Relaxed crystal structures

NbMnAuSnSi (P21/m), relaxed in r2SCAN:
{"group": "P2_1/m", "cell": {"a": 2.9, "b": 3.316, "c": 18.12, "beta": 93.82}, "sites": [["Nb", "2e", 0.1368, 0.25, 0.3057], ["Mn", "2e", 0.216, 0.25, 0.461], ["Au", "2e", 0.4087, 0.25, 0.8018], ["Sn", "2e", 0.0362, 0.25, 0.081], ["Si", "2e", 0.3199, 0.25, 0.6056]]}

NbMnAuSnSi (Pmc21), relaxed in r2SCAN:
{"group": "Pmc2_1", "cell": {"a": 3.775, "b": 15.282, "c": 6.052}, "sites": [["Nb", "2b", 0.5, 0.0354, 0.964], ["Si", "2a", 0, 0.0596, 0.2591], ["Mn", "2a", 0, 0.093, 0.6474], ["Mn", "2b", 0.5, 0.1517, 0.3521], ["Si", "2b", 0.5, 0.185, 0.7526], ["Nb", "2a", 0, 0.2148, 0.0404], ["Au", "2a", 0, 0.2688, 0.5374], ["Sn", "2b", 0.5, 0.3421, 0.2468], ["Sn", "2a", 0, 0.4037, 0.8422], ["Au", "2b", 0.5, 0.4822, 0.5483]]}

NbMnAuSnSi (P21/m), relaxed in r2SCAN:
{"group": "P2_1/m", "cell": {"a": 7.617, "b": 3.697, "c": 12.735, "beta": 93.68}, "sites": [["Nb", "2e", 0.67, 0.25, 0.016], ["Mn", "2e", 0.0686, 0.25, 0.069], ["Si", "2e", 0.8861, 0.75, 0.1154], ["Si", "2e", 0.3757, 0.25, 0.1325], ["Mn", "2e", 0.5772, 0.75, 0.1778], ["Nb", "2e", 0.2035, 0.75, 0.2257], ["Au", "2e", 0.8357, 0.25, 0.2423], ["Sn", "2e", 0.507, 0.75, 0.3865], ["Sn", "2e", 0.0969, 0.25, 0.3984], ["Au", "2e", 0.2528, 0.75, 0.5389]]}

NbMnAuSnSi (Pmc21), relaxed in r2SCAN:
{"group": "Pmc2_1", "cell": {"a": 3.625, "b": 62.032, "c": 6.257}, "sites": [["Nb", "2b", 0.5, 0.009, 0.9625], ["Si", "2a", 0, 0.0145, 0.2605], ["Mn", "2a", 0, 0.023, 0.637], ["Mn", "2b", 0.5, 0.0374, 0.3593], ["Si", "2b", 0.5, 0.0459, 0.7358], ["Nb", "2a", 0, 0.0514, 0.0338], ["Nb", "2a", 0, 0.0694, 0.5338], ["Si", "2b", 0.5, 0.0749, 0.2359], ["Mn", "2b", 0.5, 0.0834, 0.8593], ["Mn", "2a", 0, 0.0979, 0.1371], ["Si", "2a", 0, 0.1063, 0.7605], ["Nb", "2b", 0.5, 0.1118, 0.4625], ["Nb", "2b", 0.5, 0.1298, 0.963], ["Si", "2a", 0, 0.1354, 0.2604], ["Mn", "2a", 0, 0.1437, 0.6365], ["Mn", "2b", 0.5, 0.1582, 0.3602], ["Si", "2b", 0.5, 0.1665, 0.7359], ["Nb", "2a", 0, 0.1722, 0.0343], ["Nb", "2a", 0, 0.19, 0.5325], ["Si", "2b", 0.5, 0.1958, 0.2372], ["Mn", "2b", 0.5, 0.2039, 0.8549], ["Mn", "2a", 0, 0.2194, 0.1444], ["Si", "2a", 0, 0.227, 0.7465], ["Nb", "2b", 0.5, 0.2339, 0.461], ["Au", "2b", 0.5, 0.2478, 0.9656], ["Sn", "2a", 0, 0.267, 0.2559], ["Sn", "2b", 0.5, 0.2808, 0.675], ["Au", "2a", 0, 0.3026, 0.9671], ["Au", "2a", 0, 0.3092, 0.483], ["Sn", "2b", 0.5, 0.3293, 0.2133], ["Sn", "2a", 0, 0.3453, 0.7594], ["Au", "2b", 0.5, 0.3728, 0.5567], ["Au", "2b", 0.5, 0.37, 1.0446], ["Sn", "2a", 0, 0.3955, 0.3057], ["Sn", "2b", 0.5, 0.4107, 0.8374], ["Au", "2a", 0, 0.4358, 1.0997], ["Au", "2a", 0, 0.4349, 0.5934], ["Sn", "2b", 0.5, 0.4608, 0.3588], ["Sn", "2a", 0, 0.4748, 0.8684], ["Au", "2b", 0.5, 0.4993, 0.6166]]}

NbMnAuSnSi (C2/m), relaxed in r2SCAN:
{"group": "C2/m", "cell": {"a": 31.888, "b": 3.648, "c": 6.358, "beta": 102.6}, "sites": [["Mn", "4i", 0.7371, 0, 0.1234], ["Si", "4i", 0.7175, 0, 0.7238], ["Nb", "4i", 0.2095, 0, 0.4177], ["Nb", "4i", 0.1744, 0, 0.8807], ["Si", "4i", 0.6643, 0, 0.1622], ["Mn", "4i", 0.6379, 0, 0.5279], ["Au", "4i", 0.1119, 0, 0.1829], ["Sn", "4i", 0.084, 0, 0.7153], ["Sn", "4i", 0.5487, 0, 0.2776], ["Au", "2a", 0, 0, 0], ["Au", "2c", 0, 0, 0.5]]}

NbMnSi (F-43m), relaxed in r2SCAN:
{"group": "F-43m", "cell": {"a": 5.797}, "sites": [["Si", "4a", 0, 0, 0], ["Nb", "4b", 0.5, 0.5, 0.5], ["Mn", "4c", 0.25, 0.25, 0.25]]}

NbMnAuSnSi (P21/m), relaxed in r2SCAN:
{"group": "P2_1/m", "cell": {"a": 5.972, "b": 3.796, "c": 7.674, "beta": 94.37}, "sites": [["Mn", "2e", 0.158, 0.25, 0.0622], ["Si", "2e", 0.758, 0.25, 0.1281], ["Nb", "2e", 0.4794, 0.75, 0.181], ["Au", "2e", 0.9919, 0.75, 0.2959], ["Sn", "2e", 0.3064, 0.25, 0.4432]]}

NbMnAuSnSi (Cmc21), relaxed in r2SCAN:
{"group": "Cmc2_1", "cell": {"a": 3.636, "b": 15.353, "c": 6.517}, "sites": [["Nb", "4a", 0, 0.5295, 0.964], ["Si", "4a", 0, 0.048, 0.2475], ["Mn", "4a", 0, 0.111, 0.6425], ["Au", "4a", 0, 0.6591, 0.3325], ["Sn", "4a", 0, 0.7116, 0.9182]]}

NbMnAuSnSi (Pm), relaxed in r2SCAN:
{"group": "Pm", "cell": {"a": 3.539, "b": 3.874, "c": 25.876, "beta": 93.03}, "sites": [["Nb", "1a", 0, 0, 0], ["Nb", "1a", 0.4297, 0, 0.82], ["Nb", "1b", 0.0385, 0.5, 0.0999], ["Nb", "1b", 0.469, 0.5, 0.9223], ["Mn", "1a", 0.2946, 0, 0.6008], ["Mn", "1a", 0.608, 0, 0.2827], ["Mn", "1b", 0.8564, 0.5, 0.4261], ["Mn", "1b", 0.9046, 0.5, 0.7517], ["Au", "1a", 0.2398, 0, 0.4939], ["Au", "1a", 0.5722, 0, 0.1733], ["Au", "1b", 0.0924, 0.5, 0.3181], ["Au", "1b", 0.8233, 0.5, 0.6433], ["Sn", "1a", 0.3504, 0, 0.3875], ["Sn", "1a", 0.3807, 0, 0.7055], ["Sn", "1b", 0.0882, 0.5, 0.2131], ["Sn", "1b", 0.7532, 0.5, 0.5358], ["Si", "1a", 0.5306, 0, 0.0786], ["Si", "1a", 0.96, 0, 0.8992], ["Si", "1b", 0.5086, 0.5, 0.0231], ["Si", "1b", 0.9393, 0.5, 0.8442]]}

NbMnAuSnSi (Cm), relaxed in r2SCAN:
{"group": "Cm", "cell": {"a": 7.577, "b": 13.754, "c": 28.969, "beta": 89.82}, "sites": [["Nb", "2a", 0.25, 0, 0], ["Nb", "2a", 0.7507, 0, 0.0005], ["Nb", "4b", 0.2515, 0.2503, 0.0012], ["Si", "4b", 0.0003, 0.124, 0.0207], ["Si", "4b", 0.5009, 0.1247, 0.02], ["Si", "4b", 0.2502, 0.1275, 0.0703], ["Si", "4b", 0.7495, 0.1224, 0.0712], ["Nb", "2a", 0.0099, 0, 0.0928], ["Nb", "2a", 0.4887, 0, 0.0924], ["Nb", "4b", -0.0002, 0.2501, 0.0929], ["Nb", "4b", 0.2493, 0.1254, 0.1612], ["Nb", "4b", 0.7482, 0.126, 0.1613], ["Si", "2a", -0.0046, 0, 0.1826], ["Si", "2a", 0.5017, 0, 0.1826], ["Si", "4b", -0.0013, 0.249, 0.1839], ["Si", "2a", 0.2489, 0, 0.2311], ["Si", "2a", 0.7451, 0, 0.2351], ["Si", "4b", 0.2485, 0.2501, 0.2355], ["Nb", "4b", -0.0028, 0.1206, 0.254], ["Nb", "4b", 0.4984, 0.1261, 0.2539], ["Mn", "2a", 0.3134, 0, 0.3127], ["Mn", "2a", 0.6907, 0, 0.3223], ["Mn", "4b", 0.2035, 0.2109, 0.321], ["Au", "2a", 0.013, 0, 0.3537], ["Au", "4b", 0.0072, 0.3469, 0.3585], ["Sn", "2a", 0.3424, 0, 0.4032], ["Sn", "4b", 0.358, 0.335, 0.3903], ["Mn", "2a", 0.007, 0, 0.4532], ["Mn", "4b", 0.0118, 0.3336, 0.4551], ["Au", "2a", 0.3458, 0, 0.4944], ["Au", "4b", 0.351, 0.3336, 0.4861], ["Sn", "2a", 0.6925, 0, 0.5195], ["Sn", "4b", 0.6874, 0.3303, 0.5202], ["Mn", "2a", 0.3528, 0, 0.5863], ["Mn", "4b", 0.3528, 0.3337, 0.5823], ["Au", "2a", 0.6918, 0, 0.6144], ["Au", "4b", 0.691, 0.3315, 0.6151], ["Sn", "2a", 0.0301, 0, 0.6457], ["Sn", "4b", 0.0301, 0.3339, 0.648], ["Mn", "2a", 0.6921, 0, 0.7091], ["Mn", "4b", 0.6931, 0.3313, 0.71], ["Au", "2a", 0.0313, 0, 0.7389], ["Au", "4b", 0.0299, 0.3328, 0.7431], ["Sn", "2a", 0.3639, 0, 0.7752], ["Sn", "4b", 0.3701, 0.3326, 0.7775], ["Mn", "2a", -0.0088, 0, 0.8292], ["Mn", "4b", 0.0568, 0.375, 0.8345], ["Sn", "2a", 0.2482, 0, 0.896], ["Sn", "2a", 0.7556, 0, 0.8999], ["Sn", "4b", 0.2607, 0.2419, 0.8866], ["Au", "4b", 0.0021, 0.1363, 0.9359], ["Au", "4b", 0.5047, 0.1315, 0.9341]]}

NbMnAuSnSi (C2/m), relaxed in r2SCAN:
{"group": "C2/m", "cell": {"a": 123.782, "b": 3.596, "c": 6.366, "beta": 89.94}, "sites": [["Au", "2a", 0, 0, 0], ["Au", "2c", 0, 0, 0.5], ["Sn", "4i", 0.5127, 0, 0.2396], ["Sn", "4i", 0.0192, 0, 0.7458], ["Au", "4i", 0.5329, 0, 0.9632], ["Au", "4i", 0.5316, 0, 0.4828], ["Sn", "4i", 0.0437, 0, 0.222], ["Sn", "4i", 0.5517, 0, 0.6972], ["Au", "4i", 0.0673, 0, 0.8501], ["Au", "4i", 0.0637, 0, 0.4019], ["Sn", "4i", 0.575, 0, 0.1392], ["Sn", "4i", 0.0854, 0, 0.5868], ["Au", "4i", 0.6018, 0, 0.7061], ["Au", "4i", 0.5955, 0, 0.276], ["Sn", "4i", 0.1076, 0, 1.0204], ["Sn", "4i", 0.6179, 0, 0.3958], ["Au", "4i", 0.6245, 0, 0.8485], ["Mn", "4i", 0.1314, 0, 0.1568], ["Si", "4i", 0.1375, 0, 0.7578], ["Nb", "4i", 0.6406, 0, 0.4688], ["Nb", "4i", 0.6486, 0, 0.9664], ["Si", "4i", 0.1515, 0, 0.2615], ["Mn", "4i", 0.156, 0, 0.6348], ["Mn", "4i", 0.6631, 0, 0.3635], ["Si", "4i", 0.6672, 0, 0.7399], ["Nb", "4i", 0.1698, 0, 1.0373], ["Nb", "4i", 0.179, 0, 0.5366], ["Si", "4i", 0.6818, 0, 0.2383], ["Mn", "4i", 0.6859, 0, 0.8643], ["Mn", "4i", 0.1932, 0, 0.1383], ["Si", "4i", 0.1974, 0, 0.7639], ["Nb", "4i", 0.7001, 0, 0.4663], ["Nb", "4i", 0.7092, 0, 0.9659], ["Si", "4i", 0.2119, 0, 0.2633], ["Mn", "4i", 0.2161, 0, 0.638], ["Mn", "4i", 0.7235, 0, 0.3632], ["Si", "4i", 0.7276, 0, 0.7378], ["Nb", "4i", 0.2303, 0, 0.0351], ["Nb", "4i", 0.2394, 0, 0.535], ["Si", "4i", 0.7422, 0, 0.2375], ["Mn", "4i", 0.7463, 0, 0.8628]]}

NbMnAuSnSi (P21/m), relaxed in r2SCAN:
{"group": "P2_1/m", "cell": {"a": 6.359, "b": 3.592, "c": 31.674, "beta": 96.37}, "sites": [["Nb", "2e", 0.0528, 0.25, 0.1593], ["Nb", "2e", 0.44, 0.25, 0.9583], ["Nb", "2e", 0.5702, 0.25, 0.1949], ["Nb", "2e", 0.9209, 0.25, 0.9213], ["Mn", "2e", 0.2907, 0.25, 0.8667], ["Mn", "2e", 0.4216, 0.25, 0.1051], ["Mn", "2e", 0.7206, 0.25, 0.7719], ["Mn", "2e", 0.8659, 0.25, 0.0143], ["Au", "2e", 0.241, 0.25, 0.3798], ["Au", "2e", 0.3263, 0.25, 0.7264], ["Au", "2e", 0.678, 0.25, 0.482], ["Au", "2e", 1.0059, 0.25, 0.2571], ["Sn", "2e", 0.0897, 0.25, 0.6467], ["Sn", "2e", 0.1116, 0.25, 0.4601], ["Sn", "2e", 0.3982, 0.25, 0.3027], ["Sn", "2e", 0.427, 0.25, 0.5866], ["Si", "2e", 0.1249, 0.25, 0.7948], ["Si", "2e", 0.2565, 0.25, 0.032], ["Si", "2e", 0.6557, 0.25, 0.8495], ["Si", "2e", 0.7865, 0.25, 0.0882]]}
